Relaxed structures: Pm-3m KNiF3(110) on Pnma YFeO3(001)

1 cell of KNiF3(110) on 1 of YFeO3(001), with [1-10] along [100]; the film is strained by −0.6% and −4.8% in the plane and +1.9% along its normal. The learned potential PET-MAD placed the film on the substrate, for up to three pairs of terminations. DFT then relaxed up to 6 Å on each side of the interface, with the rest of the substrate held and the rest of the film rigid, and the same atoms of each slab alone.

The interface (42 F, 18 Fe, 14 K, 14 Ni, 54 O and 18 Y atoms), relaxed in r2SCAN+rVV10:
160
Lattice="5.5883 0 0 0 7.5678 0 0 0 56" pbc="T T F"
O 1.863 0.179 6.557
O 1.863 3.605 6.557
O 0.154 5.675 7.01
Y 2.989 1.895 7.319
Y 2.457 5.678 7.377
Fe 0.194 3.8 7.451
Fe 0.194 7.552 7.454
O 5.286 1.894 7.622
O 3.95 4.162 8.383
O 3.953 7.188 8.383
O 1.101 4.125 9.117
O 1.102 7.222 9.118
O 2.586 1.892 9.455
Y 5.206 5.674 9.839
Fe 2.824 3.789 10.007
Fe 2.825 7.564 10.007
Y 0.389 1.892 10.114
O 3.023 5.676 10.548
O 4.485 0.44 11.033
O 4.484 3.344 11.034
O 1.701 0.429 11.609
O 1.701 3.355 11.609
O 0.217 5.676 12.037
Y 3.186 1.892 12.519
Fe 0 0 12.618
Fe 0 3.784 12.618
Y 2.402 5.676 12.717
O 5.371 1.892 13.199
O 3.887 4.213 13.627
O 3.887 7.139 13.627
O 1.093 4.213 14.235
O 1.093 7.139 14.235
O 2.577 1.892 14.663
Y 5.196 5.676 15.145
Fe 2.794 0 15.244
Fe 2.794 3.784 15.244
Y 0.392 1.892 15.344
O 3.011 5.676 15.826
O 4.496 0.429 16.254
O 4.496 3.355 16.254
O 1.701 0.429 16.862
O 1.701 3.355 16.862
O 0.217 5.676 17.29
Y 3.186 1.892 17.772
Fe 0 0 17.871
Fe 0 3.784 17.871
Y 2.402 5.676 17.97
O 5.371 1.892 18.453
O 3.887 4.213 18.88
O 3.887 7.139 18.88
O 1.093 4.213 19.488
O 1.093 7.139 19.488
O 2.577 1.892 19.916
Y 5.196 5.676 20.398
Fe 2.794 0 20.498
Fe 2.794 3.784 20.498
Y 0.392 1.892 20.597
O 3.011 5.676 21.079
O 4.496 0.429 21.507
O 4.496 3.355 21.507
O 1.701 0.429 22.115
O 1.701 3.355 22.115
O 0.217 5.676 22.543
Y 3.186 1.892 23.025
Fe 0 0 23.124
Fe 0 3.784 23.124
Y 2.402 5.676 23.223
O 5.371 1.892 23.706
O 3.883 4.221 24.118
O 3.883 7.131 24.118
O 1.096 4.224 24.734
O 1.096 7.128 24.733
O 2.573 1.892 25.162
Y 5.194 5.676 25.635
Fe 2.777 3.787 25.723
Fe 2.777 7.566 25.723
Y 0.405 1.892 25.876
O 3.022 5.676 26.326
O 4.496 0.381 26.681
O 4.496 3.404 26.681
O 1.722 0.41 27.349
O 1.722 3.375 27.349
O 0.25 5.676 27.832
Fe 5.501 0.001 28.301
Y 3.181 1.893 28.277
Fe 5.501 3.784 28.301
Y 2.5 5.676 28.446
O 5.429 1.893 28.682
O 3.856 4.043 29.354
O 3.856 7.311 29.354
F 1.247 4.162 29.88
F 1.247 7.191 29.88
F 2.714 1.893 30.588
Ni 2.829 3.805 31.046
Ni 2.829 7.549 31.046
K 0.07 1.893 31.212
K 5.411 5.677 31.269
F 2.791 5.677 31.437
F 4.231 0.153 32.504
F 4.23 3.633 32.504
F 1.478 0.134 32.591
F 1.477 3.652 32.591
F 0.005 5.677 33.884
Ni 0.032 0.014 33.97
K 2.829 1.893 34.046
Ni 0.032 3.773 33.97
K 2.801 5.677 34.008
F 0.023 1.893 34.124
F 1.411 3.821 35.43
F 4.209 3.819 35.406
F 1.411 7.534 35.43
F 4.209 7.535 35.406
Ni 2.819 0.001 36.854
K 0.025 1.893 36.854
F 2.819 1.893 36.854
Ni 2.819 3.785 36.854
K 0.025 5.677 36.854
F 2.819 5.677 36.854
F 1.422 0.001 38.285
F 4.216 0.001 38.285
F 1.422 3.785 38.285
F 4.216 3.785 38.285
Ni 0.025 0.001 39.716
F 0.025 1.893 39.716
K 2.819 1.893 39.716
Ni 0.025 3.785 39.716
F 0.025 5.677 39.716
K 2.819 5.677 39.716
F 1.422 0.001 41.148
F 4.216 0.001 41.148
F 1.422 3.785 41.148
F 4.216 3.785 41.148
Ni 2.819 0.001 42.579
K 0.025 1.893 42.579
F 2.819 1.893 42.579
Ni 2.819 3.785 42.579
K 0.025 5.677 42.579
F 2.819 5.677 42.579
F 1.422 0.001 44.01
F 4.216 0.001 44.01
F 1.422 3.785 44.01
F 4.216 3.785 44.01
Ni 0.026 0.002 45.443
F 0.012 1.894 45.429
K 2.85 1.893 45.402
Ni 0.026 3.786 45.443
F 0.013 5.678 45.429
K 2.851 5.675 45.403
F 1.491 0.003 46.76
F 1.49 3.785 46.761
F 4.283 0.002 46.945
F 4.283 3.787 46.945
Ni 2.745 0.003 48.217
Ni 2.746 3.786 48.218
F 3.101 1.894 48.405
F 3.1 5.678 48.405
K 0.11 1.896 48.464
K 0.11 5.679 48.464
F 1.386 0.005 49.498
F 1.387 3.788 49.497

The strained slab of Pm-3m KNiF3(110) alone (42 F, 14 K and 14 Ni atoms), relaxed in r2SCAN+rVV10:
70
Lattice="5.5883 0 0 0 7.5678 0 0 0 33.6" pbc="T T F"
F 1.365 0.004 6.993
F 1.365 3.788 6.993
K 0.128 1.896 8.088
F 3.049 1.895 8.124
K 0.128 5.68 8.088
F 3.049 5.679 8.124
Ni 2.762 0.003 8.244
Ni 2.762 3.787 8.244
F 4.297 0.003 9.543
F 4.297 3.787 9.543
F 1.514 0.002 9.749
F 1.514 3.786 9.749
Ni 0.03 0.002 11.065
F 0.028 1.894 11.072
K 2.854 1.894 11.089
Ni 0.03 3.786 11.065
F 0.028 5.678 11.072
K 2.854 5.678 11.089
F 1.402 0.001 12.525
F 4.201 0.001 12.481
F 1.402 3.785 12.525
F 4.201 3.785 12.481
Ni 2.818 0.001 13.931
K 0.024 1.893 13.931
F 2.818 1.893 13.931
Ni 2.818 3.785 13.931
K 0.024 5.676 13.931
F 2.818 5.676 13.931
F 1.421 0.001 15.362
F 4.215 0.001 15.362
F 1.421 3.785 15.362
F 4.215 3.785 15.362
Ni 0.024 0.001 16.794
F 0.024 1.893 16.794
K 2.818 1.893 16.794
Ni 0.024 3.785 16.794
F 0.024 5.676 16.794
K 2.818 5.676 16.794
F 1.421 0.001 18.225
F 4.215 0.001 18.225
F 1.421 3.785 18.225
F 4.215 3.785 18.225
Ni 2.818 0.001 19.656
K 0.024 1.893 19.656
F 2.818 1.893 19.656
Ni 2.818 3.785 19.656
K 0.024 5.676 19.656
F 2.818 5.676 19.656
F 1.421 0.001 21.087
F 4.215 0.001 21.087
F 1.421 3.785 21.087
F 4.215 3.785 21.087
Ni 0.025 0.002 22.52
F 0.011 1.893 22.507
K 2.849 1.892 22.479
Ni 0.025 3.785 22.52
F 0.012 5.677 22.507
K 2.85 5.675 22.48
F 1.49 0.002 23.837
F 1.49 3.785 23.838
F 4.282 0.001 24.022
F 4.282 3.786 24.022
Ni 2.745 0.002 25.294
Ni 2.745 3.786 25.295
K 0.11 1.895 25.541
F 3.1 1.894 25.482
K 0.109 5.678 25.541
F 3.099 5.678 25.482
F 1.385 0.004 26.575
F 1.386 3.787 26.575
